Relaxed structures from a DFT study of CHC adsorbed on Si-terminated IrSi(011) (axes b < a < c)

They can include metastable forms and reference structures, such as a clean host or a free molecule. Learned potentials proposed many of the starting structures, and made any amorphous part.

A slab (C2HIr48Si48), relaxed in rev-vdW-DF2 with the first 48 atoms held:
99
Lattice="13.176 0 0 -5.5698 11.9409 0 0 0 22.5" pbc="T T F"
Si 6.923 2.416 6
Si -0.296 2.818 6
Si 2.237 5.401 6
Si 8.194 5.803 6
Si -2.449 8.386 6
Si 3.507 8.788 6
Si 6.04 11.371 6
Si -1.179 11.774 6
Ir 0.398 0.6 6.788
Ir 4.62 2.107 6.788
Ir 8.888 3.585 6.788
Ir -0.066 5.092 6.788
Ir 4.201 6.571 6.788
Ir 8.423 8.078 6.788
Ir -0.485 9.556 6.788
Ir 3.737 11.063 6.788
Ir 6.696 0.194 7.05
Ir 10.963 1.672 7.05
Ir 2.009 3.179 7.05
Ir 6.277 4.657 7.05
Ir -2.677 6.164 7.05
Ir 1.59 7.643 7.05
Ir 5.812 9.15 7.05
Ir -3.096 10.628 7.05
Si 2.703 0.961 7.837
Si 8.66 1.364 7.837
Si 11.193 3.947 7.837
Si 3.973 4.349 7.837
Si 6.506 6.932 7.837
Si -0.713 7.334 7.837
Si 1.82 9.917 7.837
Si 7.777 10.319 7.837
Si 12.434 0.724 8.916
Si 5.215 1.126 8.916
Si 7.747 3.709 8.916
Si 0.528 4.111 8.916
Si 3.061 6.694 8.916
Si 9.018 7.096 8.916
Si -1.625 9.68 8.916
Si 4.331 10.082 8.916
Ir 10.131 0.415 9.704
Ir 1.222 1.894 9.704
Ir 5.444 3.401 9.704
Ir 9.712 4.879 9.704
Ir 0.758 6.386 9.704
Ir 5.025 7.864 9.704
Ir -3.929 9.371 9.704
Ir 0.339 10.849 9.704
Ir 7.519 1.499 9.913
Ir -1.374 2.97 9.909
Ir 2.839 4.5 9.934
Ir 7.116 5.96 9.902
Ir -1.853 7.465 9.912
Ir 2.425 8.941 9.904
Ir 6.648 10.465 9.927
Ir 3.329 0.022 9.954
Si 3.517 2.299 10.715
Si 9.503 2.646 10.723
Si -1.173 5.245 10.728
Si 4.841 5.633 10.715
Si 7.311 8.236 10.735
Si 0.133 8.612 10.72
Si 2.617 11.22 10.734
Si -4.545 11.604 10.716
Si 0.12 2.047 11.908
Si 6.073 2.452 11.892
Si 8.59 5.071 11.871
Si 1.426 5.421 11.857
Si 3.894 8.09 11.878
Si -3.258 8.376 11.874
Si -0.798 11.018 11.868
Si 5.191 11.392 11.867
Ir 2.156 3.203 12.521
Ir 6.286 4.796 12.548
Ir -3.122 10.704 12.525
Ir 6.796 0.237 12.574
Ir 10.955 1.793 12.552
Ir -2.533 6.183 12.581
Ir 1.589 7.763 12.55
Ir 5.941 9.188 12.583
Ir 3.656 5.819 12.738
Ir 4.112 1.24 12.778
Ir 8.34 2.824 12.771
Ir -0.499 4.257 12.768
Ir 7.975 7.245 12.776
Ir -1.014 8.779 12.774
Ir 3.272 10.262 12.796
Ir 7.423 11.744 12.75
Si 9.064 0.604 13.407
Si 10.329 3.973 13.4
Si -0.28 6.542 13.405
Si 5.629 6.972 13.403
Si 8.201 9.507 13.418
Si 0.945 9.953 13.412
Si 4.45 3.707 13.542
Si 1.734 0.704 13.676
C 2.675 2.123 14.243
C 3.99 2.373 14.734
H 4.446 1.904 15.609

A slab (C2HIr48Si48), relaxed in rev-vdW-DF2 with the first 48 atoms held:
99
Lattice="13.176 0 0 -5.5698 11.9409 0 0 0 22.5" pbc="T T F"
Si 6.923 2.416 6
Si -0.296 2.818 6
Si 2.237 5.401 6
Si 8.194 5.803 6
Si -2.449 8.386 6
Si 3.507 8.788 6
Si 6.04 11.371 6
Si -1.179 11.774 6
Ir 0.398 0.6 6.788
Ir 4.62 2.107 6.788
Ir 8.888 3.585 6.788
Ir -0.066 5.092 6.788
Ir 4.201 6.571 6.788
Ir 8.423 8.078 6.788
Ir -0.485 9.556 6.788
Ir 3.737 11.063 6.788
Ir 6.696 0.194 7.05
Ir 10.963 1.672 7.05
Ir 2.009 3.179 7.05
Ir 6.277 4.657 7.05
Ir -2.677 6.164 7.05
Ir 1.59 7.643 7.05
Ir 5.812 9.15 7.05
Ir -3.096 10.628 7.05
Si 2.703 0.961 7.837
Si 8.66 1.364 7.837
Si 11.193 3.947 7.837
Si 3.973 4.349 7.837
Si 6.506 6.932 7.837
Si -0.713 7.334 7.837
Si 1.82 9.917 7.837
Si 7.777 10.319 7.837
Si 12.434 0.724 8.916
Si 5.215 1.126 8.916
Si 7.747 3.709 8.916
Si 0.528 4.111 8.916
Si 3.061 6.694 8.916
Si 9.018 7.096 8.916
Si -1.625 9.68 8.916
Si 4.331 10.082 8.916
Ir 10.131 0.415 9.704
Ir 1.222 1.894 9.704
Ir 5.444 3.401 9.704
Ir 9.712 4.879 9.704
Ir 0.758 6.386 9.704
Ir 5.025 7.864 9.704
Ir -3.929 9.371 9.704
Ir 0.339 10.849 9.704
Ir 3.317 0 9.918
Ir 7.524 1.512 9.917
Ir -1.379 2.974 9.911
Ir 2.847 4.489 9.914
Ir 7.111 5.967 9.926
Ir -1.854 7.471 9.918
Ir 2.435 8.957 9.908
Ir 6.644 10.462 9.918
Si 3.516 2.276 10.749
Si 0.132 8.624 10.718
Si 2.624 11.241 10.738
Si -4.546 11.608 10.745
Si 9.508 2.658 10.755
Si -1.201 5.267 10.757
Si 4.785 5.652 10.795
Si 7.316 8.249 10.762
Si 1.406 5.445 11.815
Si 0.108 2.149 11.878
Si 6.139 2.524 11.895
Si 8.611 5.158 11.894
Si 3.991 8.135 11.858
Si -3.198 8.467 11.895
Si -0.749 11.079 11.9
Si 5.276 11.483 11.885
Ir 1.714 7.746 12.494
Ir 6.847 0.289 12.604
Ir 10.974 1.867 12.618
Ir 2.179 3.291 12.574
Ir 6.242 4.903 12.575
Ir 5.993 9.277 12.629
Ir -3.043 10.809 12.583
Ir -2.502 6.264 12.653
Ir 4.21 1.36 12.814
Ir 8.363 2.913 12.803
Ir -0.492 4.326 12.763
Ir 8.017 7.339 12.827
Ir -0.935 8.777 12.799
Ir 3.328 10.307 12.78
Ir 7.518 11.854 12.812
Ir 3.692 5.953 13.178
Si 9.095 0.651 13.403
Si 1.883 1.068 13.417
Si 4.394 3.657 13.445
Si 10.352 4.061 13.438
Si 8.26 9.621 13.427
Si 1.007 9.968 13.4
Si 5.715 7.087 13.508
Si -0.239 6.593 13.691
C 2.048 6.613 14.203
C 1.042 6.292 15.034
H 1.065 5.634 15.905

A slab (C2HIr48Si48), relaxed in rev-vdW-DF2 with the first 48 atoms held:
99
Lattice="13.176 0 0 -5.5698 11.9409 0 0 0 22.5" pbc="T T F"
Si 6.923 2.416 6
Si -0.296 2.818 6
Si 2.237 5.401 6
Si 8.194 5.803 6
Si -2.449 8.386 6
Si 3.507 8.788 6
Si 6.04 11.371 6
Si -1.179 11.774 6
Ir 0.398 0.6 6.788
Ir 4.62 2.107 6.788
Ir 8.888 3.585 6.788
Ir -0.066 5.092 6.788
Ir 4.201 6.571 6.788
Ir 8.423 8.078 6.788
Ir -0.485 9.556 6.788
Ir 3.737 11.063 6.788
Ir 6.696 0.194 7.05
Ir 10.963 1.672 7.05
Ir 2.009 3.179 7.05
Ir 6.277 4.657 7.05
Ir -2.677 6.164 7.05
Ir 1.59 7.643 7.05
Ir 5.812 9.15 7.05
Ir -3.096 10.628 7.05
Si 2.703 0.961 7.837
Si 8.66 1.364 7.837
Si 11.193 3.947 7.837
Si 3.973 4.349 7.837
Si 6.506 6.932 7.837
Si -0.713 7.334 7.837
Si 1.82 9.917 7.837
Si 7.777 10.319 7.837
Si 12.434 0.724 8.916
Si 5.215 1.126 8.916
Si 7.747 3.709 8.916
Si 0.528 4.111 8.916
Si 3.061 6.694 8.916
Si 9.018 7.096 8.916
Si -1.625 9.68 8.916
Si 4.331 10.082 8.916
Ir 10.131 0.415 9.704
Ir 1.222 1.894 9.704
Ir 5.444 3.401 9.704
Ir 9.712 4.879 9.704
Ir 0.758 6.386 9.704
Ir 5.025 7.864 9.704
Ir -3.929 9.371 9.704
Ir 0.339 10.849 9.704
Ir -1.369 2.983 9.913
Ir 2.836 4.481 9.916
Ir 7.111 5.959 9.903
Ir -1.848 7.474 9.912
Ir 2.447 8.968 9.949
Ir 6.639 10.463 9.912
Ir -2.25 11.933 9.91
Ir 7.52 1.512 9.97
Si 9.538 2.646 10.723
Si -1.177 5.26 10.745
Si 4.82 5.624 10.73
Si 7.312 8.237 10.733
Si 0.134 8.625 10.72
Si 2.597 11.271 10.725
Si -4.55 11.606 10.726
Si 3.513 2.264 10.75
Si 0.127 2.124 11.873
Si 6.122 2.449 11.876
Si 8.596 5.141 11.871
Si 1.438 5.42 11.884
Si 3.89 8.021 11.867
Si -3.271 8.442 11.87
Si -0.723 11.067 11.903
Si 5.192 11.452 11.903
Ir 1.56 7.746 12.534
Ir 5.928 9.218 12.548
Ir 11.003 1.836 12.581
Ir 2.168 3.232 12.613
Ir 6.291 4.808 12.56
Ir -2.535 6.243 12.593
Ir -3.08 10.787 12.555
Ir 6.864 0.266 12.717
Ir 8.357 2.875 12.741
Ir -1.039 8.807 12.75
Ir 3.244 10.203 12.684
Ir 4.203 1.312 12.808
Ir -0.507 4.294 12.793
Ir 3.683 5.82 12.794
Ir 7.978 7.307 12.806
Ir 7.471 11.813 12.775
Si 1.85 1.014 13.411
Si 4.426 3.594 13.422
Si 10.325 4.04 13.412
Si -0.283 6.57 13.424
Si 5.653 6.998 13.411
Si 8.193 9.592 13.388
Si 0.905 9.82 13.582
Si 9.216 0.864 13.654
C 2.685 11.421 14.277
C 1.377 11.167 14.763
H 0.911 11.657 15.621

A slab (C2HIr48Si48), relaxed in rev-vdW-DF2 with the first 48 atoms held:
99
Lattice="13.176 0 0 -5.5698 11.9409 0 0 0 22.5" pbc="T T F"
Si 6.923 2.416 6
Si -0.296 2.818 6
Si 2.237 5.401 6
Si 8.194 5.803 6
Si -2.449 8.386 6
Si 3.507 8.788 6
Si 6.04 11.371 6
Si -1.179 11.774 6
Ir 0.398 0.6 6.788
Ir 4.62 2.107 6.788
Ir 8.888 3.585 6.788
Ir -0.066 5.092 6.788
Ir 4.201 6.571 6.788
Ir 8.423 8.078 6.788
Ir -0.485 9.556 6.788
Ir 3.737 11.063 6.788
Ir 6.696 0.194 7.05
Ir 10.963 1.672 7.05
Ir 2.009 3.179 7.05
Ir 6.277 4.657 7.05
Ir -2.677 6.164 7.05
Ir 1.59 7.643 7.05
Ir 5.812 9.15 7.05
Ir -3.096 10.628 7.05
Si 2.703 0.961 7.837
Si 8.66 1.364 7.837
Si 11.193 3.947 7.837
Si 3.973 4.349 7.837
Si 6.506 6.932 7.837
Si -0.713 7.334 7.837
Si 1.82 9.917 7.837
Si 7.777 10.319 7.837
Si 12.434 0.724 8.916
Si 5.215 1.126 8.916
Si 7.747 3.709 8.916
Si 0.528 4.111 8.916
Si 3.061 6.694 8.916
Si 9.018 7.096 8.916
Si -1.625 9.68 8.916
Si 4.331 10.082 8.916
Ir 10.131 0.415 9.704
Ir 1.222 1.894 9.704
Ir 5.444 3.401 9.704
Ir 9.712 4.879 9.704
Ir 0.758 6.386 9.704
Ir 5.025 7.864 9.704
Ir -3.929 9.371 9.704
Ir 0.339 10.849 9.704
Ir 3.331 0.012 9.949
Ir 7.522 1.507 9.913
Ir -1.367 2.978 9.91
Ir 7.12 5.968 9.913
Ir -1.851 7.466 9.916
Ir 2.425 8.944 9.903
Ir 6.641 10.459 9.912
Ir 2.833 4.498 9.971
Si 3.48 2.315 10.725
Si 9.509 2.651 10.726
Si 4.851 5.631 10.723
Si 7.313 8.245 10.745
Si 0.133 8.609 10.729
Si 2.626 11.222 10.733
Si -4.553 11.61 10.72
Si -1.174 5.249 10.75
Si 0.161 2.111 11.903
Si 6.075 2.496 11.903
Si 8.617 5.109 11.873
Si 1.436 5.434 11.876
Si 3.91 8.126 11.871
Si -3.248 8.405 11.884
Si -0.796 11.005 11.866
Si 5.219 11.427 11.871
Ir 6.811 0.263 12.549
Ir -3.126 10.73 12.534
Ir 10.98 1.831 12.555
Ir 6.317 4.821 12.581
Ir -2.518 6.218 12.613
Ir 1.604 7.793 12.56
Ir 5.955 9.228 12.594
Ir 4.127 1.246 12.683
Ir 2.179 3.252 12.717
Ir 3.671 5.86 12.741
Ir 8.355 2.856 12.775
Ir -0.483 4.297 12.809
Ir 7.983 7.279 12.793
Ir -1.004 8.805 12.794
Ir 3.292 10.292 12.806
Ir 7.451 11.793 12.75
Si 9.076 0.637 13.388
Si 10.34 3.999 13.411
Si -0.261 6.579 13.421
Si 5.639 7.025 13.412
Si 8.207 9.555 13.424
Si 0.966 9.983 13.412
Si 1.789 0.865 13.582
Si 4.53 3.85 13.655
C 3.569 2.465 14.277
C 2.263 2.211 14.763
H 1.797 2.7 15.623

A slab (C2HIr48Si48), relaxed in rev-vdW-DF2 with the first 48 atoms held:
99
Lattice="13.176 0 0 -5.5698 11.9409 0 0 0 22.5" pbc="T T F"
Si 6.923 2.416 6
Si -0.296 2.818 6
Si 2.237 5.401 6
Si 8.194 5.803 6
Si -2.449 8.386 6
Si 3.507 8.788 6
Si 6.04 11.371 6
Si -1.179 11.774 6
Ir 0.398 0.6 6.788
Ir 4.62 2.107 6.788
Ir 8.888 3.585 6.788
Ir -0.066 5.092 6.788
Ir 4.201 6.571 6.788
Ir 8.423 8.078 6.788
Ir -0.485 9.556 6.788
Ir 3.737 11.063 6.788
Ir 6.696 0.194 7.05
Ir 10.963 1.672 7.05
Ir 2.009 3.179 7.05
Ir 6.277 4.657 7.05
Ir -2.677 6.164 7.05
Ir 1.59 7.643 7.05
Ir 5.812 9.15 7.05
Ir -3.096 10.628 7.05
Si 2.703 0.961 7.837
Si 8.66 1.364 7.837
Si 11.193 3.947 7.837
Si 3.973 4.349 7.837
Si 6.506 6.932 7.837
Si -0.713 7.334 7.837
Si 1.82 9.917 7.837
Si 7.777 10.319 7.837
Si 12.434 0.724 8.916
Si 5.215 1.126 8.916
Si 7.747 3.709 8.916
Si 0.528 4.111 8.916
Si 3.061 6.694 8.916
Si 9.018 7.096 8.916
Si -1.625 9.68 8.916
Si 4.331 10.082 8.916
Ir 10.131 0.415 9.704
Ir 1.222 1.894 9.704
Ir 5.444 3.401 9.704
Ir 9.712 4.879 9.704
Ir 0.758 6.386 9.704
Ir 5.025 7.864 9.704
Ir -3.929 9.371 9.704
Ir 0.339 10.849 9.704
Ir 7.527 1.501 9.912
Ir 2.834 4.487 9.904
Ir 7.112 5.958 9.911
Ir -1.854 7.488 9.902
Ir 2.424 8.941 9.903
Ir 6.637 10.457 9.909
Ir -2.262 11.928 9.907
Ir -1.35 3.018 9.999
Si 3.524 2.263 10.728
Si -1.177 5.307 10.706
Si 4.815 5.633 10.726
Si 7.312 8.24 10.728
Si 0.135 8.619 10.734
Si 2.626 11.222 10.733
Si -4.556 11.59 10.73
Si 9.505 2.64 10.758
Si 0.079 2.026 11.863
Si 6.122 2.465 11.879
Si 8.576 5.085 11.874
Si 1.388 5.452 11.873
Si 3.883 8.078 11.875
Si -3.258 8.411 11.872
Si -0.79 11.071 11.879
Si 5.228 11.424 11.888
Ir 2.142 3.209 12.527
Ir -2.501 6.189 12.539
Ir 6.832 0.251 12.578
Ir 10.934 1.79 12.623
Ir 6.261 4.81 12.572
Ir 1.567 7.781 12.559
Ir 5.946 9.199 12.57
Ir -3.101 10.763 12.56
Ir 4.183 1.312 12.792
Ir 8.344 2.855 12.804
Ir -0.531 4.167 12.787
Ir 3.642 5.829 12.763
Ir 7.983 7.269 12.773
Ir -1.037 8.825 12.773
Ir 3.285 10.255 12.78
Ir 7.472 11.78 12.796
Si 9.074 0.592 13.424
Si 1.855 1 13.411
Si 4.384 3.599 13.391
Si 10.297 4.02 13.446
Si 5.629 6.99 13.401
Si 8.205 9.543 13.408
Si 0.953 9.97 13.407
Si -0.334 6.678 13.608
C -0.013 4.751 14.538
C 0.157 5.816 15.256
H 0.493 6.147 16.232
